Relaxed structures from a DFT study of the etch step (*Si)3Si(CH3) + HCl(g) → (*Si)2SiCl(CH3) + *SiH (HCl breaking the Si-Si back bond) on Si(111), with one CH3 on each top Si atom

They can include metastable forms, forms that only their symmetry keeps from distorting, and reference structures, such as a clean host or a free molecule. Many lattices were held, and may come from another functional. Learned potentials proposed many of the starting structures, and made any amorphous part.

A slab (9 C, 1 Cl, 37 H and 54 Si atoms), relaxed in r2SCAN+rVV10 with the first 27 atoms held:
101
Lattice="11.531 0 0 -5.7655 9.9861 0 0 0 27.5" pbc="T T F"
H 1.919 1.111 6
H 5.762 1.111 6
H 9.606 1.111 6
H -0.003 4.44 6
H 3.841 4.44 6
H 7.684 4.44 6
H -1.925 7.769 6
H 1.919 7.769 6
H 5.762 7.769 6
Si 1.922 1.11 7.495
Si 5.765 1.11 7.495
Si 9.609 1.11 7.495
Si 0 4.438 7.495
Si 3.844 4.438 7.495
Si 7.687 4.438 7.495
Si -1.922 7.767 7.495
Si 1.922 7.767 7.495
Si 5.766 7.767 7.495
Si 0 0 8.28
Si 3.844 0 8.28
Si 7.687 0 8.28
Si -1.922 3.329 8.28
Si 1.922 3.329 8.28
Si 5.766 3.329 8.28
Si -3.844 6.657 8.28
Si 0 6.657 8.28
Si 3.844 6.657 8.28
Si -0.001 0.001 10.626
Si 3.843 -0.001 10.627
Si 7.687 -0.001 10.628
Si 1.92 3.328 10.627
Si 5.764 3.327 10.628
Si 9.607 3.329 10.627
Si -3.844 6.658 10.626
Si -0.002 6.659 10.628
Si 3.844 6.658 10.627
Si -0.002 2.219 11.412
Si 3.843 2.217 11.411
Si 7.687 2.218 11.412
Si -1.923 5.548 11.411
Si 1.921 5.548 11.408
Si 5.767 5.547 11.408
Si -3.845 8.876 11.411
Si 0 8.878 11.415
Si 3.844 8.876 11.411
Si -0.004 2.217 13.76
Si 3.841 2.215 13.76
Si 7.684 2.217 13.761
Si -1.926 5.547 13.759
Si 1.914 5.551 13.755
Si 5.769 5.552 13.756
Si -3.843 8.876 13.758
Si -0.002 8.879 13.764
Si 3.843 8.876 13.76
Si 1.918 1.108 14.549
Si -0.004 4.436 14.548
Si 3.842 4.443 14.524
Si 5.765 1.11 14.559
Si 9.606 1.108 14.553
Si 7.686 4.435 14.551
Si -1.922 7.765 14.551
Si 1.922 7.767 14.55
Si 5.767 7.768 14.551
C 3.856 4.431 16.435
C 1.907 1.098 16.454
C 5.77 1.112 16.467
C 9.607 1.107 16.458
C -0.002 4.447 16.455
C 7.696 4.434 16.458
C -1.924 7.766 16.456
C 1.928 7.759 16.455
C 5.768 7.76 16.457
H 10.206 0.28 16.848
H 0.893 0.949 16.836
H 4.483 3.601 16.778
H 8.294 3.604 16.843
H 2.84 4.295 16.822
H 0.42 5.38 16.837
H 4.26 5.362 16.84
H 8.121 5.362 16.848
H 6.352 6.921 16.844
H 2.554 6.955 16.846
H 0.918 7.616 16.848
H -2.939 7.658 16.846
H 4.751 7.67 16.847
H -1.512 8.699 16.848
H 2.309 8.704 16.849
H 2.536 0.297 16.851
H 6.353 0.273 16.855
H 4.757 1.028 16.868
H 8.594 1.002 16.854
H 2.278 2.042 16.86
H 6.21 2.033 16.859
H 10.027 2.037 16.851
H 0.591 3.62 16.855
H 6.685 4.332 16.859
H -1.016 4.351 16.851
H -1.324 6.942 16.851
H 6.2 8.681 16.855
H 3.729 3.527 18.694
Cl 3.572 2.836 19.765

A slab (9 C, 1 Cl, 37 H and 54 Si atoms), relaxed in r2SCAN+rVV10 with the first 27 atoms held:
101
Lattice="11.531 0 0 -5.7655 9.9861 0 0 0 27.5" pbc="T T F"
H 1.919 1.111 6
H 5.762 1.111 6
H 9.606 1.111 6
H -0.003 4.44 6
H 3.841 4.44 6
H 7.684 4.44 6
H -1.925 7.769 6
H 1.919 7.769 6
H 5.762 7.769 6
Si 1.922 1.11 7.495
Si 5.765 1.11 7.495
Si 9.609 1.11 7.495
Si 0 4.438 7.495
Si 3.844 4.438 7.495
Si 7.687 4.438 7.495
Si -1.922 7.767 7.495
Si 1.922 7.767 7.495
Si 5.766 7.767 7.495
Si 0 0 8.28
Si 3.844 0 8.28
Si 7.687 0 8.28
Si -1.922 3.329 8.28
Si 1.922 3.329 8.28
Si 5.766 3.329 8.28
Si -3.844 6.657 8.28
Si 0 6.657 8.28
Si 3.844 6.657 8.28
Si 3.842 0.03 10.631
Si 7.69 0.002 10.625
Si 11.523 0.003 10.624
Si -1.924 3.334 10.615
Si -0.007 6.649 10.614
Si 3.841 6.676 10.626
Si 7.689 6.65 10.613
Si 1.967 3.298 10.651
Si 5.718 3.3 10.652
Si 0.004 2.23 11.379
Si 7.68 2.23 11.38
Si -1.925 5.544 11.414
Si 1.924 5.541 11.371
Si 5.76 5.543 11.371
Si -3.84 8.875 11.363
Si -0.008 8.873 11.363
Si 3.841 8.888 11.441
Si 3.843 2.187 11.624
Si -0.008 2.24 13.711
Si 7.688 2.239 13.711
Si 1.847 5.627 13.701
Si 5.837 5.643 13.701
Si -3.832 8.879 13.689
Si -0.011 8.865 13.689
Si -1.928 5.548 13.766
Si 3.841 8.911 13.807
Si 3.846 1.933 14.167
H 3.895 3.51 14.23
Si -1.925 7.777 14.524
Si 1.881 7.809 14.547
Si 5.81 7.822 14.547
Si 1.765 1.02 14.631
Si 5.923 1.007 14.629
Si 9.606 1.17 14.554
Si 0.001 4.439 14.55
Si 7.675 4.439 14.55
Si 3.844 5.014 14.686
C 1.329 0.78 16.446
C 6.364 0.768 16.443
C 0.045 4.423 16.444
C 7.625 4.419 16.444
C 1.735 7.73 16.448
C 5.953 7.743 16.449
C -1.923 7.809 16.419
H 0.386 0.242 16.515
H 7.306 0.228 16.509
C 9.607 1.28 16.462
C 3.847 5.326 16.523
Cl 3.851 2.37 16.703
H 3.846 6.406 16.668
H -1.042 1.806 16.82
H 8.725 1.806 16.821
H -0.817 3.89 16.849
H 0.953 3.927 16.802
H 6.719 3.916 16.796
H 0.023 5.436 16.849
H 1.701 6.699 16.795
H 5.986 6.712 16.795
H -2.801 7.301 16.82
H -1.043 7.303 16.818
H -4.671 8.241 16.782
H 0.828 8.228 16.78
H -1.923 8.838 16.792
H 9.607 0.289 16.924
H 1.23 1.744 16.945
H 6.467 1.731 16.941
H 8.489 3.891 16.851
H 7.639 5.431 16.852
H 2.577 8.219 16.946
H 5.111 8.232 16.946
H 2.103 0.225 16.976
H 5.591 0.214 16.976
H 2.97 4.896 17.003
H 4.73 4.901 16.997

A slab (9 C, 1 Cl, 37 H and 54 Si atoms), relaxed in r2SCAN+rVV10 with the first 27 atoms held:
101
Lattice="11.531 0 0 -5.7655 9.9861 0 0 0 27.5" pbc="T T F"
H 1.919 1.111 6
H 5.762 1.111 6
H 9.606 1.111 6
H -0.003 4.44 6
H 3.841 4.44 6
H 7.684 4.44 6
H -1.925 7.769 6
H 1.919 7.769 6
H 5.762 7.769 6
Si 1.922 1.11 7.495
Si 5.765 1.11 7.495
Si 9.609 1.11 7.495
Si 0 4.438 7.495
Si 3.844 4.438 7.495
Si 7.687 4.438 7.495
Si -1.922 7.767 7.495
Si 1.922 7.767 7.495
Si 5.766 7.767 7.495
Si 0 0 8.28
Si 3.844 0 8.28
Si 7.687 0 8.28
Si -1.922 3.329 8.28
Si 1.922 3.329 8.28
Si 5.766 3.329 8.28
Si -3.844 6.657 8.28
Si 0 6.657 8.28
Si 3.844 6.657 8.28
Si 7.697 0.012 10.628
Si 11.516 0.012 10.628
Si -1.924 3.344 10.618
Si 1.935 3.327 10.636
Si 5.75 3.327 10.637
Si 0.028 6.63 10.646
Si 7.656 6.63 10.646
Si 3.843 6.668 10.649
Si -1.924 9.932 10.569
Si 3.843 2.134 11.327
Si -0.005 2.239 11.399
Si 7.69 2.238 11.401
Si -1.923 5.555 11.418
Si -3.851 8.872 11.352
Si 0.004 8.871 11.352
Si 1.965 5.536 11.499
Si 5.722 5.536 11.5
Si 3.842 8.885 11.455
Si 3.845 2.126 13.645
Si -0.008 2.283 13.741
Si 7.694 2.282 13.742
H 3.848 3.618 13.749
Si -3.808 8.961 13.669
Si -0.035 8.957 13.669
Si -1.923 5.584 13.767
Si 3.843 8.932 13.824
Si 1.914 5.652 13.888
Si 5.775 5.654 13.89
Si 1.898 1.163 14.514
Si 5.791 1.158 14.513
Si -1.922 7.822 14.5
Si 9.609 1.181 14.566
Si -0.003 4.485 14.593
Si 7.691 4.484 14.595
Si 1.829 7.906 14.561
Si 5.86 7.908 14.562
Si 3.845 5.188 15.198
C 1.751 1.125 16.403
C 5.941 1.121 16.402
Cl 3.848 3.444 16.414
C -1.922 7.786 16.399
C 1.465 8.044 16.433
C 6.223 8.045 16.434
C 9.611 1.156 16.48
C -0.011 4.45 16.492
C 7.702 4.45 16.494
H 3.843 7.318 16.626
H -4.379 8.59 16.568
H 0.536 8.59 16.565
H 0.871 0.55 16.688
H 6.822 0.548 16.685
H 9.608 0.127 16.849
H 1.632 2.136 16.789
H 6.059 2.133 16.787
C 3.843 6.243 16.767
H -2.801 7.264 16.774
H -1.043 7.263 16.773
H -1.921 8.792 16.829
H 2.626 0.684 16.887
H 5.068 0.679 16.889
H 10.496 1.646 16.887
H 8.729 1.651 16.888
H -0.774 3.773 16.882
H 8.468 3.775 16.882
H 0.963 4.127 16.872
H 6.73 4.127 16.875
H -0.216 5.442 16.898
H 7.907 5.443 16.899
H 1.338 7.06 16.883
H 6.35 7.06 16.883
H 2.239 8.567 16.996
H 5.449 8.568 16.997
H 2.969 5.96 17.354
H 4.719 5.96 17.354

A slab (9 C, 1 Cl, 37 H and 54 Si atoms), relaxed in r2SCAN+rVV10 with the first 27 atoms held:
101
Lattice="11.531 0 0 -5.7655 9.9861 0 0 0 27.5" pbc="T T F"
H 1.919 1.111 6
H 5.762 1.111 6
H 9.606 1.111 6
H -0.003 4.44 6
H 3.841 4.44 6
H 7.684 4.44 6
H -1.925 7.769 6
H 1.919 7.769 6
H 5.762 7.769 6
Si 1.922 1.11 7.495
Si 5.765 1.11 7.495
Si 9.609 1.11 7.495
Si 0 4.438 7.495
Si 3.844 4.438 7.495
Si 7.687 4.438 7.495
Si -1.922 7.767 7.495
Si 1.922 7.767 7.495
Si 5.766 7.767 7.495
Si 0 0 8.28
Si 3.844 0 8.28
Si 7.687 0 8.28
Si -1.922 3.329 8.28
Si 1.922 3.329 8.28
Si 5.766 3.329 8.28
Si -3.844 6.657 8.28
Si 0 6.657 8.28
Si 3.844 6.657 8.28
Si 0.001 0 10.626
Si 3.842 0.001 10.627
Si 7.687 0 10.627
Si -1.923 3.328 10.628
Si 1.922 3.328 10.627
Si 5.765 3.328 10.627
Si -0.002 6.657 10.627
Si 3.844 6.656 10.627
Si 7.686 6.657 10.628
Si 0 2.218 11.411
Si 3.844 2.219 11.413
Si 7.687 2.218 11.412
Si -1.923 5.547 11.412
Si 1.922 5.546 11.409
Si 5.766 5.546 11.413
Si -3.843 8.875 11.412
Si -0.001 8.877 11.409
Si 3.845 8.876 11.408
Si 0.002 2.217 13.759
Si 3.844 2.216 13.763
Si 7.688 2.216 13.76
Si -1.922 5.544 13.76
Si 1.922 5.54 13.757
Si 5.767 5.543 13.761
Si -3.84 8.874 13.76
Si -0.003 8.876 13.757
Si 3.852 8.877 13.756
Si 9.612 1.108 14.549
Si 1.927 7.766 14.526
Si 5.77 7.762 14.548
Si 1.923 1.106 14.552
Si 5.767 1.107 14.551
Si 0 4.434 14.551
Si 3.844 4.436 14.554
Si 7.689 4.434 14.552
Si -1.92 7.761 14.553
C 1.907 7.757 16.437
C 1.923 1.104 16.457
C 5.766 1.107 16.457
C 9.609 1.102 16.455
C -0.003 4.429 16.454
C 3.838 4.44 16.46
C 7.689 4.433 16.457
C -1.921 7.763 16.459
C 5.766 7.762 16.454
H 2.523 0.278 16.849
H 10.208 0.275 16.846
H 0.908 0.996 16.849
H 4.752 0.996 16.849
H 8.593 0.996 16.845
H 6.176 2.042 16.848
H 0.606 3.611 16.848
H 8.287 3.607 16.85
H -1.017 4.31 16.846
H 6.674 4.329 16.849
H 2.495 6.917 16.819
H 6.367 6.939 16.848
H -2.936 7.655 16.85
H 0.874 7.652 16.781
H 4.75 7.651 16.842
H 2.318 8.684 16.845
H 6.175 8.696 16.848
H 6.37 0.286 16.852
H 2.337 2.035 16.851
H 10.024 2.032 16.851
H 4.441 3.62 16.858
H 2.823 4.329 16.851
H 0.396 5.363 16.856
H 4.248 5.375 16.851
H 8.106 5.364 16.85
H -1.322 6.94 16.859
H -1.511 8.697 16.851
H 1.354 7.141 18.735
Cl 0.739 6.566 19.703

A slab (9 C, 1 Cl, 37 H and 54 Si atoms), relaxed in r2SCAN+rVV10 with the first 27 atoms held:
101
Lattice="11.531 0 0 -5.7655 9.9861 0 0 0 27.5" pbc="T T F"
H 1.919 1.111 6
H 5.762 1.111 6
H 9.606 1.111 6
H -0.003 4.44 6
H 3.841 4.44 6
H 7.684 4.44 6
H -1.925 7.769 6
H 1.919 7.769 6
H 5.762 7.769 6
Si 1.922 1.11 7.495
Si 5.765 1.11 7.495
Si 9.609 1.11 7.495
Si 0 4.438 7.495
Si 3.844 4.438 7.495
Si 7.687 4.438 7.495
Si -1.922 7.767 7.495
Si 1.922 7.767 7.495
Si 5.766 7.767 7.495
Si 0 0 8.28
Si 3.844 0 8.28
Si 7.687 0 8.28
Si -1.922 3.329 8.28
Si 1.922 3.329 8.28
Si 5.766 3.329 8.28
Si -3.844 6.657 8.28
Si 0 6.657 8.28
Si 3.844 6.657 8.28
Si 0.001 0.002 10.626
Si 3.842 0.002 10.627
Si 7.687 0.002 10.627
Si -1.922 3.33 10.628
Si 1.922 3.328 10.627
Si 5.765 3.33 10.628
Si -3.844 6.658 10.628
Si -0.001 6.658 10.628
Si 3.844 6.658 10.627
Si 0 2.22 11.412
Si 3.844 2.22 11.413
Si 7.688 2.22 11.413
Si -1.922 5.548 11.413
Si 1.922 5.546 11.408
Si 5.766 5.548 11.412
Si -3.843 8.877 11.412
Si -0.001 8.88 11.407
Si 3.845 8.878 11.408
Si 0.003 2.222 13.762
Si 3.845 2.219 13.762
Si 7.688 2.221 13.761
Si -1.921 5.548 13.761
Si 1.924 5.543 13.755
Si 5.766 5.549 13.761
Si -3.841 8.878 13.761
Si -0.001 8.88 13.753
Si 3.853 8.883 13.755
Si 1.929 7.769 14.52
Si 5.769 7.767 14.55
Si 1.924 1.11 14.553
Si 5.767 1.11 14.552
Si 9.611 1.114 14.551
Si 0.001 4.44 14.554
Si 3.845 4.439 14.551
Si 7.688 4.44 14.553
Si -1.919 7.767 14.55
C 1.894 7.764 16.428
C 1.924 1.108 16.458
C 5.763 1.112 16.457
C 9.61 1.11 16.457
C 0.001 4.435 16.46
C 3.837 4.445 16.456
C 7.685 4.44 16.459
C -1.915 7.766 16.456
C 5.76 7.769 16.455
H 10.2 0.277 16.848
H 0.91 0.996 16.85
H 4.751 0.977 16.849
H 8.593 1.015 16.848
H 6.152 2.055 16.849
H 2.821 4.329 16.844
H 6.669 4.339 16.848
H 4.242 5.382 16.846
H 2.497 6.949 16.837
H 0.858 7.628 16.752
H 4.744 7.654 16.842
H 2.267 8.71 16.83
H 6.165 8.705 16.849
H 2.528 0.286 16.85
H 6.384 0.304 16.854
H 2.334 2.042 16.851
H 10.035 2.036 16.852
H 0.607 3.614 16.851
H 4.442 3.627 16.854
H 8.28 3.612 16.852
H -1.013 4.318 16.85
H 0.405 5.369 16.86
H 8.104 5.37 16.852
H -1.33 6.932 16.852
H 6.365 6.949 16.852
H -2.93 7.673 16.851
H -1.488 8.691 16.854
H 1.056 7.79 18.747
Cl 0.298 7.699 19.779

A slab (9 C, 1 Cl, 37 H and 54 Si atoms), relaxed in r2SCAN+rVV10 with the first 27 atoms held:
101
Lattice="11.531 0 0 -5.7655 9.9861 0 0 0 27.5" pbc="T T F"
H 1.919 1.111 6
H 5.762 1.111 6
H 9.606 1.111 6
H -0.003 4.44 6
H 3.841 4.44 6
H 7.684 4.44 6
H -1.925 7.769 6
H 1.919 7.769 6
H 5.762 7.769 6
Si 1.922 1.11 7.495
Si 5.765 1.11 7.495
Si 9.609 1.11 7.495
Si 0 4.438 7.495
Si 3.844 4.438 7.495
Si 7.687 4.438 7.495
Si -1.922 7.767 7.495
Si 1.922 7.767 7.495
Si 5.766 7.767 7.495
Si 0 0 8.28
Si 3.844 0 8.28
Si 7.687 0 8.28
Si -1.922 3.329 8.28
Si 1.922 3.329 8.28
Si 5.766 3.329 8.28
Si -3.844 6.657 8.28
Si 0 6.657 8.28
Si 3.844 6.657 8.28
Si 0.001 0.001 10.626
Si 3.842 0 10.627
Si 7.687 0 10.628
Si -1.922 3.328 10.628
Si 1.922 3.327 10.627
Si 5.765 3.328 10.628
Si -3.844 6.656 10.628
Si 0 6.656 10.628
Si 3.845 6.657 10.628
Si 0.001 2.218 11.413
Si 3.845 2.218 11.413
Si 7.688 2.218 11.412
Si -1.922 5.546 11.412
Si 1.923 5.546 11.408
Si 5.767 5.546 11.414
Si -3.844 8.875 11.413
Si -0.001 8.877 11.408
Si 3.846 8.877 11.408
Si 0.004 2.219 13.762
Si 3.845 2.217 13.762
Si 7.69 2.218 13.76
Si -1.92 5.545 13.761
Si 1.926 5.543 13.756
Si 5.768 5.545 13.762
Si -3.844 8.875 13.762
Si -0.005 8.878 13.755
Si 3.851 8.879 13.756
Si -1.922 7.763 14.55
Si 1.923 7.768 14.52
Si 1.924 1.107 14.554
Si 5.769 1.108 14.551
Si 9.613 1.11 14.55
Si 0.004 4.438 14.553
Si 3.847 4.435 14.553
Si 7.691 4.435 14.553
Si 5.767 7.762 14.554
C 1.925 7.752 16.43
C 1.925 1.102 16.459
C 5.772 1.097 16.456
C 9.613 1.104 16.456
C 0.008 4.437 16.459
C 3.849 4.428 16.456
C 7.692 4.432 16.458
C -1.92 7.76 16.455
C 5.763 7.759 16.46
H 1.32 0.28 16.849
H 5.171 0.271 16.844
H 9.009 0.28 16.846
H 2.939 0.988 16.85
H 6.787 0.988 16.846
H 10.627 0.991 16.848
H 3.235 3.614 16.85
H 7.086 3.61 16.849
H 4.862 4.304 16.848
H -2.525 6.938 16.846
H 1.309 6.921 16.788
H -0.907 7.645 16.849
H 2.948 7.621 16.795
H -2.329 8.694 16.849
H 1.526 8.684 16.839
H 1.517 2.036 16.853
H 5.359 2.027 16.854
H 9.202 2.036 16.851
H -0.593 3.613 16.851
H 1.021 4.328 16.854
H 8.705 4.318 16.85
H -0.408 5.368 16.854
H 3.453 5.364 16.857
H 7.282 5.365 16.852
H 5.168 6.931 16.853
H 6.778 7.656 16.853
H 5.346 8.69 16.853
H 2.221 6.975 18.682
Cl 2.521 6.289 19.726

A slab (9 C, 1 Cl, 37 H and 54 Si atoms), relaxed in r2SCAN+rVV10 with the first 27 atoms held:
101
Lattice="11.531 0 0 -5.7655 9.9861 0 0 0 27.5" pbc="T T F"
H 1.919 1.111 6
H 5.762 1.111 6
H 9.606 1.111 6
H -0.003 4.44 6
H 3.841 4.44 6
H 7.684 4.44 6
H -1.925 7.769 6
H 1.919 7.769 6
H 5.762 7.769 6
Si 1.922 1.11 7.495
Si 5.765 1.11 7.495
Si 9.609 1.11 7.495
Si 0 4.438 7.495
Si 3.844 4.438 7.495
Si 7.687 4.438 7.495
Si -1.922 7.767 7.495
Si 1.922 7.767 7.495
Si 5.766 7.767 7.495
Si 0 0 8.28
Si 3.844 0 8.28
Si 7.687 0 8.28
Si -1.922 3.329 8.28
Si 1.922 3.329 8.28
Si 5.766 3.329 8.28
Si -3.844 6.657 8.28
Si 0 6.657 8.28
Si 3.844 6.657 8.28
Si 7.699 0.009 10.629
Si 11.52 0.015 10.628
Si -1.924 3.343 10.618
Si 1.935 3.332 10.636
Si 5.75 3.323 10.636
Si 0.027 6.632 10.646
Si 7.656 6.628 10.644
Si 3.845 6.67 10.649
Si -1.924 9.931 10.569
Si 3.84 2.134 11.323
Si -0.002 2.243 11.401
Si 7.69 2.235 11.401
Si -1.924 5.554 11.416
Si -3.85 8.869 11.352
Si 0.004 8.873 11.356
Si 1.965 5.541 11.501
Si 5.723 5.532 11.497
Si 3.848 8.887 11.455
Si 3.838 2.128 13.64
Si -0.007 2.285 13.743
Si 7.691 2.282 13.743
H 3.829 3.62 13.742
Si -3.808 8.957 13.67
Si -0.036 8.963 13.674
Si -1.924 5.587 13.763
Si 3.846 8.93 13.825
Si 5.774 5.65 13.886
Si 1.912 5.657 13.891
Si 1.896 1.158 14.514
Si 5.782 1.167 14.515
Si -1.92 7.822 14.503
Si 9.611 1.182 14.56
Si -0.006 4.49 14.594
Si 7.692 4.482 14.597
Si 1.832 7.913 14.562
Si 5.862 7.901 14.564
Si 3.843 5.192 15.196
C 1.74 1.103 16.403
C 5.89 1.15 16.408
Cl 3.824 3.447 16.404
C -1.902 7.771 16.402
C 6.251 7.999 16.434
C 1.513 8.099 16.437
C 9.648 1.175 16.467
C 7.701 4.406 16.499
C -0.031 4.511 16.493
H 3.83 7.314 16.637
H -4.382 8.593 16.573
H 0.554 8.589 16.58
H 6.724 0.53 16.727
H 0.825 0.577 16.674
H 10.151 0.278 16.836
H 1.678 2.111 16.807
H 6.057 2.16 16.779
C 3.851 6.24 16.77
H 6.448 7.004 16.836
H -1.033 7.218 16.756
H -2.79 7.269 16.783
H -1.866 8.771 16.843
H 2.584 0.604 16.885
H 4.979 0.77 16.876
H 8.641 1.189 16.889
H 10.192 2.037 16.858
H 8.292 3.559 16.857
H 0.796 3.926 16.903
H -0.97 4.126 16.896
H 6.682 4.285 16.876
H 8.122 5.314 16.937
H 0.083 5.535 16.853
H 1.47 7.139 16.946
H 2.275 8.704 16.934
H 5.462 8.445 17.039
H 4.739 5.968 17.343
H 2.989 5.935 17.367

A slab (9 C, 1 Cl, 37 H and 54 Si atoms), relaxed in r2SCAN+rVV10 with the first 27 atoms held:
101
Lattice="11.531 0 0 -5.7655 9.9861 0 0 0 27.5" pbc="T T F"
H 1.919 1.111 6
H 5.762 1.111 6
H 9.606 1.111 6
H -0.003 4.44 6
H 3.841 4.44 6
H 7.684 4.44 6
H -1.925 7.769 6
H 1.919 7.769 6
H 5.762 7.769 6
Si 1.922 1.11 7.496
Si 5.766 1.11 7.496
Si 9.609 1.11 7.496
Si 0 4.438 7.496
Si 3.844 4.438 7.496
Si 7.687 4.438 7.496
Si -1.922 7.767 7.496
Si 1.922 7.767 7.496
Si 5.766 7.767 7.496
Si 0 0 8.28
Si 3.844 0 8.28
Si 7.687 0 8.28
Si -1.922 3.329 8.28
Si 1.922 3.329 8.28
Si 5.766 3.329 8.28
Si -3.844 6.658 8.28
Si 0 6.658 8.28
Si 3.844 6.658 8.28
Si 3.835 0.039 10.644
Si 7.704 0.001 10.63
Si 1.928 3.342 10.636
Si 5.777 3.322 10.648
Si 9.612 3.312 10.629
Si 3.84 6.645 10.636
Si 7.653 6.646 10.646
Si -0.044 6.683 10.569
Si -5.753 9.98 10.618
Si 1.854 5.591 11.326
Si 0.015 2.208 11.402
Si -1.925 5.544 11.355
Si -3.836 8.875 11.416
Si -0.002 8.882 11.352
Si 3.866 8.867 11.403
Si 7.695 2.21 11.457
Si 3.855 2.262 11.496
Si 5.741 5.514 11.5
Si 1.847 5.6 13.643
Si 0.053 2.183 13.744
Si -1.826 5.536 13.673
Si 0.051 8.807 13.67
Si 3.903 8.848 13.745
Si 7.735 2.19 13.828
H 3.145 4.865 13.75
Si -3.81 8.86 13.763
Si 3.929 2.161 13.885
Si 5.869 5.5 13.891
Si 0.045 4.394 14.517
Si -1.875 7.738 14.502
Si 1.975 7.767 14.515
Si 5.834 0.959 14.563
Si 1.96 1.085 14.597
Si 9.674 1.07 14.562
Si 7.864 4.444 14.562
Si 5.816 7.745 14.594
Si 4.501 4.062 15.195
C 5.725 0.563 16.432
C -0.019 4.313 16.409
C 8.186 4.637 16.436
Cl 3.009 4.955 16.413
C -1.925 7.748 16.401
C 2.015 7.932 16.403
C 9.651 1.049 16.47
C 1.895 1.115 16.499
C 5.847 7.76 16.493
H 6.352 3 16.623
H -2.439 5.219 16.576
H 0.022 9.474 16.563
H -0.974 3.906 16.734
H 2.02 8.988 16.672
H 4.765 0.891 16.834
H 8.623 1.068 16.839
C 5.412 3.521 16.763
H 0.772 3.663 16.78
H -1.076 7.217 16.84
H -2.838 7.273 16.758
H 2.922 7.482 16.801
H -1.915 8.768 16.782
H 10.122 0.147 16.864
H 2.472 0.296 16.934
H 0.868 1.029 16.86
H 10.17 1.914 16.886
H 2.303 2.058 16.875
H 8.321 3.678 16.941
H 7.377 5.162 16.94
H 0.113 5.294 16.873
H 6.682 7.157 16.854
H 4.931 7.332 16.906
H 1.164 7.452 16.893
H 5.977 8.768 16.893
H 6.507 1.019 17.04
H 4.734 2.888 17.338
H 5.584 4.417 17.362
